Relaxed structures from a DFT study of CH2CNHC adsorbed on Co(0001)

They can include metastable forms and reference structures, such as a clean host or a free molecule. Learned potentials proposed many of the starting structures, and made any amorphous part.

A slab (C3Co64H3N, net moment 101.9 μB), relaxed in rev-vdW-DF2 with the first 32 atoms held:
71
Lattice="9.913 0 0 -4.9565 8.5849 0 0 0 22.5" pbc="T T F"
Co 0 1.431 6
Co 2.478 1.431 6
Co 4.957 1.431 6
Co 7.435 1.431 6
Co -1.239 3.577 6
Co 1.239 3.577 6
Co 3.717 3.577 6
Co 6.196 3.577 6
Co -2.478 5.723 6
Co 0 5.723 6
Co 2.478 5.723 6
Co 4.957 5.723 6
Co -3.717 7.87 6
Co -1.239 7.87 6
Co 1.239 7.87 6
Co 3.717 7.87 6
Co 1.239 0.715 8.001
Co 3.717 0.715 8.001
Co 6.196 0.715 8.001
Co 8.674 0.715 8.001
Co 0 2.862 8.001
Co 2.478 2.862 8.001
Co 4.957 2.862 8.001
Co 7.435 2.862 8.001
Co -1.239 5.008 8.001
Co 1.239 5.008 8.001
Co 3.717 5.008 8.001
Co 6.196 5.008 8.001
Co -2.478 7.154 8.001
Co 0 7.154 8.001
Co 2.478 7.154 8.001
Co 4.957 7.154 8.001
Co 0.004 1.423 10.025
Co 2.482 1.435 10.041
Co 4.965 1.427 10.036
Co 7.451 1.422 10.048
Co -1.248 3.58 10.013
Co 3.716 3.571 10.032
Co 6.192 3.571 10.035
Co -2.478 5.724 10.028
Co 0.017 5.714 10.041
Co 4.957 5.72 10.036
Co -3.724 7.856 10.021
Co -1.237 7.866 10.035
Co 1.243 7.869 10.038
Co 3.724 7.875 10.047
Co 1.259 3.589 10.057
Co 2.468 5.717 10.051
Co -0.041 2.923 11.941
Co -1.265 5.035 11.947
Co 1.303 0.667 11.998
Co 3.731 0.708 11.977
Co 6.214 0.716 11.981
Co 4.951 2.85 11.98
Co 7.402 2.871 11.963
Co 3.737 5.01 11.954
Co 6.199 5.006 11.976
Co 4.963 7.132 11.981
Co -2.474 7.156 11.972
Co 0.006 7.152 11.975
Co 2.486 7.164 11.971
Co 8.658 0.704 12.095
Co 2.522 2.832 12.058
Co 1.246 5.034 12.091
C 0.084 1.43 13.15
C 1.469 3.373 13.572
N 0.375 2.534 13.953
C 1.532 4.672 14.145
H 2.512 5.096 14.375
H -0.278 2.841 14.687
H 0.731 5.001 14.824

A slab (C3Co64H3N, net moment 101.9 μB), relaxed in rev-vdW-DF2 with the first 32 atoms held:
71
Lattice="9.913 0 0 -4.9565 8.5849 0 0 0 22.5" pbc="T T F"
Co 0 1.431 6
Co 2.478 1.431 6
Co 4.957 1.431 6
Co 7.435 1.431 6
Co -1.239 3.577 6
Co 1.239 3.577 6
Co 3.717 3.577 6
Co 6.196 3.577 6
Co -2.478 5.723 6
Co 0 5.723 6
Co 2.478 5.723 6
Co 4.957 5.723 6
Co -3.717 7.87 6
Co -1.239 7.87 6
Co 1.239 7.87 6
Co 3.717 7.87 6
Co 1.239 0.715 8.001
Co 3.717 0.715 8.001
Co 6.196 0.715 8.001
Co 8.674 0.715 8.001
Co 0 2.862 8.001
Co 2.478 2.862 8.001
Co 4.957 2.862 8.001
Co 7.435 2.862 8.001
Co -1.239 5.008 8.001
Co 1.239 5.008 8.001
Co 3.717 5.008 8.001
Co 6.196 5.008 8.001
Co -2.478 7.154 8.001
Co 0 7.154 8.001
Co 2.478 7.154 8.001
Co 4.957 7.154 8.001
Co 0.009 1.429 10.017
Co 2.473 1.416 10.003
Co 4.958 1.43 10.029
Co 7.443 1.431 10.034
Co 1.239 3.56 10.039
Co 3.724 3.584 10.043
Co 6.202 3.581 10.028
Co -0.018 5.718 10.025
Co 2.494 5.726 10.04
Co 4.953 5.72 10.043
Co -3.72 7.86 10.043
Co -1.243 7.87 10.032
Co 1.242 7.868 10.022
Co 3.725 7.872 10.035
Co -1.221 3.586 10.062
Co -2.467 5.715 10.054
Co 1.22 5.088 11.945
Co 1.243 0.732 11.967
Co 3.714 0.727 11.967
Co 6.198 0.717 11.97
Co 8.686 0.73 11.971
Co -0.01 2.835 12.049
Co 2.522 2.83 12.006
Co 7.422 2.849 11.957
Co 4.973 2.855 11.972
Co 6.18 5.01 11.975
Co 4.943 7.149 11.986
Co -2.486 7.163 11.979
Co -0.01 7.199 11.95
Co 2.49 7.196 11.967
Co -1.269 5.028 12.092
Co 3.719 5.003 12.124
C 2.423 4.208 13.208
C 0.034 3.984 13.582
N 1.299 4.525 13.966
C -1.128 4.578 14.143
H -1.989 3.939 14.359
H 1.347 5.245 14.7
H -1.025 5.433 14.828
